Relaxed structures from a DFT study of these cases:
- bulk polar (Pca21) Hf0.5Zr0.5O2; ordered alloy, stress-free
- bulk hcp Ru; stress-free
- a shorted capacitor of polar (Pca21) Hf0.5Zr0.5O2 (111) between Ru(0001) electrodes; 6 cation planes thick, ordered alloy, hcp Ru strained to fit the film, abrupt single-domain model

They can include metastable forms, forms that only their symmetry keeps from distorting, and reference structures, such as a clean host or a free molecule. Many lattices were held, and may come from another functional. Learned potentials proposed many of the starting structures, and made any amorphous part.

A periodic stack of film and electrode (4 Al, 10 Hf, 46 O, 42 Ru and 10 Zr atoms), relaxed in r2SCAN+rVV10 with its third lattice vector free:
112
Lattice="-3.4862 6.227 0 -7.2698 0 0 0.5637 -2.4902 30.1096" pbc="T T T"
Hf -8.938 3.231 0.148
O -3.511 2.006 0.484
O -9.02 5.401 0.913
O -6.92 2.942 0.954
O -0.628 0.405 1.699
O -4.58 3.773 1.92
O -3.309 0.01 2.061
O -9.118 3.214 2.25
Hf -3.543 2.054 2.731
O -5.459 1.179 2.773
Zr -7.266 2.106 2.872
Zr -8.654 5.289 2.975
Hf -5.151 5.357 3.064
O -6.926 4.122 3.494
O -1.743 1.226 3.801
O -3.204 5.118 3.873
O -4.087 2.548 4.626
O -4.571 -0.369 4.95
O -6.813 2.131 5.064
O -5.333 5.34 5.201
O -8.947 3.306 5.685
Hf -6.998 4.157 5.715
Zr -3.489 4.226 5.82
Zr -1.387 1.176 5.901
Hf -5.144 1.263 6.014
O -6.926 0.014 6.442
O -3.196 1.036 6.826
O -5.209 3.347 6.759
O -7.567 4.664 7.588
O -8.065 1.74 7.902
O -3.029 4.252 8.006
O -5.334 1.235 8.146
O -5.155 5.43 8.613
Hf -7.005 0.05 8.663
Zr -3.475 0.125 8.769
Zr -4.868 3.297 8.871
Hf -8.633 3.381 8.945
O -3.143 2.142 9.398
O -5.212 -0.764 9.686
O -6.69 3.169 9.754
O -7.536 0.497 10.595
O -2.989 0.12 10.933
O -4.294 3.892 10.869
O -8.836 3.333 11.073
O -5.129 1.358 11.413
Hf -3.201 2.145 11.612
Zr -6.962 2.233 11.675
Zr -4.95 -0.773 11.765
Hf -1.391 -0.756 11.974
O -6.747 4.28 12.38
O -1.453 1.37 12.728
O -6.678 -0.991 12.838
O -3.782 2.772 13.499
O -4.18 0.054 13.602
O -6.451 1.85 13.7
O -5.093 5.059 14.084
Al -6.861 4.793 14.223
Al -4.815 1.544 14.36
Al -8.131 1.874 14.381
Al -3.412 4.348 14.351
O -8.23 3.666 14.543
O -2.382 1.417 15.342
Ru -6.37 -0.722 16.737
Ru -3.669 0.227 16.712
Ru -5.745 1.931 16.745
Ru -3.132 2.867 16.714
Ru -7.802 3.747 16.711
Ru -5.116 4.592 16.725
Ru -8.309 1.038 16.818
Ru -3.227 -1.307 18.758
Ru -0.594 -0.446 18.798
Ru -5.25 0.455 18.779
Ru -7.302 2.242 18.811
Ru -4.694 3.125 18.768
Ru -9.338 4.019 18.772
Ru -2.672 1.338 18.872
Ru -1.699 -1.619 20.902
Ru -6.328 -0.723 20.883
Ru -3.728 0.149 20.907
Ru -8.364 1.053 20.899
Ru -5.757 1.95 20.903
Ru -3.143 2.853 20.894
Ru -7.779 3.734 20.905
Ru -3.227 -1.326 23.022
Ru -0.633 -0.433 23.033
Ru -5.284 0.45 23.018
Ru -2.651 1.352 23.049
Ru -7.317 2.219 23.038
Ru -4.677 3.13 23.046
Ru -9.353 4.004 23.028
Ru -6.351 -0.727 25.117
Ru -3.721 0.164 25.109
Ru -5.734 1.934 25.142
Ru -7.771 3.729 25.115
Ru -1.694 -1.625 25.182
Ru -8.398 1.036 25.166
Ru -3.139 2.833 25.19
Ru -3.232 -1.352 27.145
Ru -5.247 0.451 27.107
Ru -7.279 2.201 27.119
Ru -5.762 -2.128 27.154
Ru -0.612 -0.492 27.183
Ru -2.705 1.33 27.24
Ru -4.749 3.09 27.257
O -7.237 1.957 29.087
O -0.507 -0.867 29.234
O -5.069 -1.42 29.265
O -2.716 1.698 29.344
O -4.887 2.852 29.633
Zr -4.619 0.696 29.986
Zr -6.765 3.721 30.019
Hf -2.956 3.702 29.954

A periodic stack of film and electrode (4 Al, 10 Hf, 46 O, 42 Ru and 10 Zr atoms), relaxed in r2SCAN+rVV10 with its third lattice vector free:
112
Lattice="-3.4862 6.227 0 -7.2698 0 0 -0.2617 0.2376 30.5448" pbc="T T T"
Al -1.225 0.384 0.072
Al -8.571 3.415 0.435
Al -5.34 3.393 0.36
O -8.72 5.163 0.751
O -6.941 2.962 0.901
O -0.706 0.36 1.743
O -4.563 3.663 1.939
O -1.862 3.143 2.171
O -3.289 0.109 2.254
O -5.488 1.148 2.716
Hf -3.516 2.043 2.841
Zr -7.284 2.065 2.883
Zr -8.615 5.309 2.906
Hf -5.154 5.348 3.101
O -6.939 4.089 3.474
O -1.679 1.236 3.883
O -3.176 5.048 3.857
O -4.062 2.476 4.679
O -8.078 5.813 4.959
O -6.78 2.115 5.077
O -5.325 5.308 5.213
O -8.938 3.271 5.733
Hf -7.001 4.135 5.728
Zr -3.461 4.215 5.839
Zr -1.374 1.154 5.959
Hf -5.14 1.217 6.052
O -10.405 6.214 6.468
O -5.181 3.319 6.767
O -3.191 0.975 6.854
O -7.544 4.615 7.625
O -8.038 1.727 7.931
O -3.004 4.225 8.027
O -5.324 1.2 8.177
O -5.147 5.408 8.62
Hf -10.477 6.244 8.702
Zr -3.476 0.085 8.806
Zr -4.861 3.283 8.877
Hf -8.614 3.358 8.992
O -3.129 2.104 9.415
O -8.691 5.437 9.741
O -6.663 3.125 9.817
O -7.575 0.526 10.578
O -4.226 3.897 10.814
O -6.489 6.308 10.973
O -8.792 3.333 11.133
O -5.147 1.285 11.573
Hf -3.206 2.142 11.605
Zr -6.972 2.194 11.738
Zr -8.328 5.384 11.852
Hf -4.813 5.46 11.976
O -6.561 4.212 12.409
O -1.468 1.334 12.69
O -10.136 5.33 12.79
O -3.891 2.797 13.374
O -7.62 6.024 13.78
O -6.552 2.177 13.89
O -4.986 5.493 14.166
O -8.587 3.522 14.418
Hf -6.69 4.26 14.584
Zr -3.195 4.26 14.722
Zr -1.027 1.296 14.781
Hf -4.849 1.365 14.801
O -6.488 0.123 15.379
O -2.928 1.689 15.468
O -5.009 3.38 15.518
Ru -5.894 0.41 17.437
Ru -3.101 1.385 17.494
Ru -7.836 2.319 17.541
Ru -5.216 3.223 17.54
Ru -7.277 4.927 17.516
Ru -2.547 4.063 17.592
Ru -4.635 5.829 17.565
Ru -4.742 1.657 19.518
Ru -7.345 0.792 19.565
Ru -2.104 2.55 19.59
Ru -6.782 3.469 19.59
Ru -4.133 4.34 19.59
Ru -8.793 5.237 19.594
Ru -6.192 6.108 19.565
Ru -5.792 0.506 21.669
Ru -3.192 1.377 21.656
Ru -7.829 2.27 21.679
Ru -5.21 3.147 21.663
Ru -2.593 4.049 21.684
Ru -7.249 4.947 21.686
Ru -4.634 5.834 21.671
Ru -7.349 0.779 23.811
Ru -4.722 1.665 23.82
Ru -2.126 2.548 23.817
Ru -6.763 3.439 23.809
Ru -4.155 4.336 23.804
Ru -8.804 5.223 23.815
Ru -6.185 6.127 23.808
Ru -5.77 0.488 25.921
Ru -7.848 2.275 25.919
Ru -5.203 3.152 25.908
Ru -2.606 4.037 25.931
Ru -7.254 4.944 25.914
Ru -4.64 5.821 25.912
Ru -3.173 1.37 25.97
Ru -7.325 0.766 27.861
Ru -6.804 3.457 27.892
Ru -4.162 4.357 27.922
Ru -8.754 5.182 27.938
Ru -4.7 1.722 27.992
Ru -2.108 2.56 28.023
Ru -6.194 6.023 27.965
O -7.222 0.719 29.843
Al -5.528 0.462 30.119
O -5.574 5.237 30.081
O -4.933 2.136 30.197
O -2.186 2.212 30.169
